Relaxed point defects in Zn2PI (I-42d)

Each is one defect in a periodic cell, named by the atoms that it adds and removes. Nearby atoms may have rearranged, and its site needn't be the most stable one. Unless it was free, the lattice is the bulk crystal's, which may come from another functional.

Li in place of one Zn atom (I12LiP12Zn23, charge +1), relaxed in r2SCAN:
48
Lattice="2.9737 -8.921 -5.8138 2.9737 8.921 -5.8138 8.921 -2.9737 5.8138" pbc="T T T"
P 5.876 0.935 -10.777
Zn 5.232 -0.967 -9.717
P 5.683 2.522 -9.153
P 5.927 -2.9 -8.78
I 9.092 -0.18 -8.596
Zn 4.379 -3.849 -7.387
Zn 4.281 1.924 -7.368
Zn 7.457 -2.177 -7.256
I 6.153 -5.767 -6.054
I 5.94 -0.008 -5.904
P 8.792 2.988 -5.892
I 5.921 5.849 -5.854
P 8.975 -2.995 -5.791
I 11.745 0.113 -5.795
Zn 3.838 4.545 -4.479
Li 5.063 -7.382 -4.394
Zn 4.006 -1.448 -4.449
Zn 7.869 1.527 -4.373
Zn 7.989 -4.451 -4.347
Zn 9.767 -1.456 -4.334
I 5.853 -3.092 -2.957
P 3.041 0.044 -2.965
I 11.901 2.896 -2.96
I 5.977 3.02 -2.96
P 8.882 -5.983 -2.916
P 8.826 0.04 -2.917
I 11.686 -3.007 -2.813
P 9.147 5.929 -2.688
Zn 4.46 -5.563 -1.908
Zn 1.947 -1.61 -1.931
Zn 7.41 -6.877 -1.431
Zn 10.333 -5.052 -1.428
Zn 7.392 -0.946 -1.444
Zn 10.27 0.927 -1.385
Zn 4.488 0.954 -1.431
Zn 7.533 4.948 -1.374
Zn 10.451 -10.758 -1.08
P 11.887 -5.939 -0.012
I 8.848 -2.98 0.011
P 5.933 -0.034 0.046
P 11.847 -0.018 -0.025
I 8.954 2.966 0.052
Zn 10.908 -7.532 1.279
Zn 6.746 -4.331 1.336
Zn 10.858 -1.496 1.431
Zn 6.932 1.531 1.402
Zn 5.261 -1.416 1.726
I 8.946 -0.02 2.952

Li in place of one Zn atom (I12LiP12Zn23, atomic moments summing to 0.6 μB), loosely relaxed in r2SCAN:
48
Lattice="2.9737 -8.921 -5.8138 2.9737 8.921 -5.8138 8.921 -2.9737 5.8138" pbc="T T T"
P 5.959 -2.948 -8.731
I 9.003 -0.051 -8.673
P 5.853 3.007 -8.672
Zn 4.464 -3.919 -7.302
Zn 7.463 -2.045 -7.267
Zn 4.416 1.983 -7.242
I 6.05 -5.879 -5.872
P 2.998 -8.802 -5.755
P 2.991 -2.977 -5.826
P 8.958 -2.969 -5.803
I 5.941 -0.011 -5.817
Zn 7.998 -4.465 -4.366
Zn 13.99 -4.396 -4.371
Zn 3.917 -1.491 -4.354
Zn 9.912 -1.472 -4.364
Zn 7.984 1.473 -4.377
Zn 3.939 4.488 -4.371
Li 4.366 -7.369 -4.344
P 8.939 -5.954 -2.907
I 5.941 -2.988 -2.909
I 11.889 -2.986 -2.886
P 2.969 0.001 -2.9
P 8.93 -0.006 -2.909
I 5.96 2.964 -2.935
P 8.92 5.902 -2.94
Zn 7.47 -6.944 -1.461
Zn 10.414 -4.99 -1.454
Zn 7.432 -0.971 -1.472
Zn 4.471 0.96 -1.46
Zn 7.444 4.97 -1.457
Zn 4.437 -5.027 -1.437
Zn 1.448 -0.869 -1.426
Zn 10.396 0.972 -1.449
I 8.937 -8.933 -0.005
P 5.969 -5.977 -0.028
I 2.971 -2.982 -0.013
I 8.929 -2.979 0.004
P 5.959 -0.005 -0.008
P 11.877 0.016 0.019
I 8.926 2.969 0.004
Zn 10.93 -7.476 1.373
Zn 6.92 -4.499 1.429
Zn 5.01 -1.49 1.448
Zn 6.919 1.483 1.446
Zn 10.93 -1.463 1.489
I 8.944 -5.97 2.899
I 8.928 0.006 2.903
Zn 7.449 -2.154 4.341

Li in place of one Zn atom (I24LiP24Zn47, charge -1), relaxed in r2SCAN:
96
Lattice="-8.921 -8.921 -5.8138 8.921 -8.921 -5.8138 5.9473 -5.9473 11.6276" pbc="T T T"
Li 1.328 -16.343 -10.175
P 0.026 -14.929 -8.74
Zn -1.505 -15.666 -7.281
Zn 1.407 -13.958 -7.249
I 0.007 -17.838 -5.811
P 2.954 -14.858 -5.807
I -5.945 -11.883 -5.813
I 5.932 -11.908 -5.822
I -0.014 -11.844 -5.785
Zn 2.019 -16.365 -4.366
Zn -2.026 -13.36 -4.354
Zn 3.916 -13.365 -4.374
Zn 2.014 -10.393 -4.359
Zn 8.071 -10.366 -4.41
Zn -2.045 -7.422 -4.369
Zn 3.97 -7.424 -4.367
Zn 3.936 -19.339 -4.334
Zn -3.925 -10.389 -4.346
P 2.97 -17.84 -2.901
I -0.004 -14.857 -2.902
I 5.954 -14.856 -2.908
P -2.972 -11.883 -2.894
P 2.975 -11.88 -2.908
P 8.938 -11.868 -2.914
I -0.008 -8.895 -2.892
I 5.942 -8.911 -2.911
P -2.981 -5.938 -2.904
P 2.98 -5.94 -2.921
I -5.86 -8.966 -2.841
Zn 4.472 -16.903 -1.457
Zn 1.495 -12.829 -1.453
Zn 7.445 -12.815 -1.473
Zn 4.489 -10.899 -1.493
Zn -4.482 -6.886 -1.455
Zn 1.494 -6.874 -1.456
Zn -1.488 -4.981 -1.459
Zn 4.435 -4.95 -1.451
Zn 1.507 -18.814 -1.43
Zn -4.464 -12.828 -1.443
Zn -1.492 -10.919 -1.444
Zn 10.418 -10.923 -1.444
P 5.983 -23.708 0.012
P 5.954 -17.855 -0.005
I -2.977 -14.862 0.001
I 2.984 -14.861 -0.016
I 8.916 -14.865 -0.017
P 0.004 -11.882 -0.007
P 5.954 -11.874 -0.02
P 11.892 -11.891 0.015
I -2.964 -8.898 0.014
I 2.964 -8.909 0.003
P 0.005 -5.926 -0.002
P 5.909 -5.913 0.018
Zn 0.944 -16.352 1.449
Zn 6.905 -16.367 1.444
Zn 5.019 -13.373 1.432
Zn 10.931 -13.386 1.449
Zn 0.951 -10.396 1.448
Zn 6.922 -10.38 1.42
Zn -0.949 -7.415 1.45
Zn 0.963 -4.431 1.443
Zn 5.081 -19.362 1.485
Zn -0.949 -13.36 1.456
Zn 4.978 -7.415 1.459
I 2.955 -17.811 2.901
I 8.916 -17.842 2.899
P -0.018 -14.869 2.893
P 5.952 -14.871 2.891
P 11.857 -14.888 2.889
I -2.964 -11.884 2.898
I 2.997 -11.892 2.871
I 8.915 -11.9 2.903
P 0.002 -8.905 2.898
P 5.95 -8.914 2.887
I 2.966 -5.932 2.911
Zn -1.564 -15.771 4.336
Zn 4.448 -15.811 4.34
Zn 7.44 -13.927 4.35
Zn -1.48 -9.878 4.349
Zn 4.465 -9.87 4.337
Zn 7.429 -7.965 4.349
Zn 10.381 -15.85 4.353
Zn 13.373 -14.054 4.364
Zn 1.46 -13.914 4.357
Zn 1.492 -7.975 4.355
I 0.09 -11.83 5.74
P 2.966 -14.861 5.801
P 8.924 -14.857 5.818
I 5.944 -11.901 5.789
I 11.88 -11.883 5.806
P 2.985 -8.924 5.799
P 8.917 -8.915 5.8
Zn 2.015 -10.407 7.251
Zn 7.967 -10.408 7.252
Zn 3.916 -7.439 7.256
I 5.933 -8.945 8.679
